Relaxed crystal structures

FeCo4ZnSi2 (P4/mmm), relaxed in r2SCAN:
{"group": "P4/mmm", "cell": {"a": 3.946, "c": 5.56}, "sites": [["Fe", "1a", 0, 0, 0], ["Zn", "1d", 0.5, 0.5, 0.5], ["Si", "1c", 0.5, 0.5, 0], ["Si", "1b", 0, 0, 0.5], ["Co", "4i", 0, 0.5, 0.2443]]}

Co8Zn3Ge5 (Pm-3m), relaxed in r2SCAN:
{"group": "Pm-3m", "cell": {"a": 5.707}, "sites": [["Ge", "1a", 0, 0, 0], ["Zn", "3c", 0, 0.5, 0.5], ["Ge", "1b", 0.5, 0.5, 0.5], ["Ge", "3d", 0.5, 0, 0], ["Co", "8g", 0.2451, 0.2451, 0.2451]]}

Co2BeZn (P4/mmm), relaxed in r2SCAN:
{"group": "P4/mmm", "cell": {"a": 2.534, "c": 6.57}, "sites": [["Be", "1a", 0, 0, 0], ["Zn", "1b", 0, 0, 0.5], ["Co", "2h", 0.5, 0.5, 0.2201]]}

Co2BeZn (P4/mmm), no spin, relaxed in r2SCAN:
{"group": "P4/mmm", "cell": {"a": 2.665, "c": 5.616}, "sites": [["Be", "1a", 0, 0, 0], ["Zn", "1b", 0, 0, 0.5], ["Co", "2h", 0.5, 0.5, 0.2177]]}

Co5Zn2GaSi2 (P4mm), relaxed in r2SCAN:
{"group": "P4mm", "cell": {"a": 2.744, "c": 14.675}, "sites": [["Ga", "1a", 0, 0, 0], ["Co", "1b", 0.5, 0.5, 0.1095], ["Si", "1a", 0, 0, 0.2019], ["Co", "1b", 0.5, 0.5, 0.2891], ["Zn", "1a", 0, 0, 0.3995], ["Co", "1b", 0.5, 0.5, 0.5086], ["Si", "1a", 0, 0, 0.5981], ["Co", "1b", 0.5, 0.5, 0.6869], ["Zn", "1a", 0, 0, 0.7966], ["Co", "1b", 0.5, 0.5, 0.9024]]}

MgCo10Zn4Si5 (P4/m), relaxed in r2SCAN:
{"group": "P4/m", "cell": {"a": 6.093, "c": 5.951}, "sites": [["Si", "1a", 0, 0, 0], ["Si", "4j", 0.2007, 0.3976, 0], ["Mg", "1b", 0, 0, 0.5], ["Zn", "4k", 0.2008, 0.4014, 0.5], ["Co", "8l", 0.3035, 0.1011, 0.2214], ["Co", "2h", 0.5, 0.5, 0.2227]]}

MgCo10Zn4Si5 (P4/mmm), relaxed in r2SCAN:
{"group": "P4/mmm", "cell": {"a": 2.728, "c": 29.747}, "sites": [["Mg", "1a", 0, 0, 0], ["Co", "2h", 0.5, 0.5, 0.061], ["Si", "2g", 0, 0, 0.1041], ["Co", "2h", 0.5, 0.5, 0.1493], ["Zn", "2g", 0, 0, 0.2035], ["Co", "2h", 0.5, 0.5, 0.258], ["Si", "2g", 0, 0, 0.3023], ["Co", "2h", 0.5, 0.5, 0.3467], ["Zn", "2g", 0, 0, 0.4011], ["Co", "2h", 0.5, 0.5, 0.4556], ["Si", "1b", 0, 0, 0.5]]}

MgCo10Zn4Si5 (I4/m), relaxed in r2SCAN:
{"group": "I4/m", "cell": {"a": 8.905, "c": 5.505}, "sites": [["Mg", "2a", 0, 0, 0], ["Zn", "8h", 0.1994, 0.4004, 0], ["Si", "2b", 0, 0, 0.5], ["Si", "8h", 0.2979, 0.0977, 0], ["Co", "16i", 0.1016, 0.2025, 0.2536], ["Co", "4d", 0, 0.5, 0.25]]}
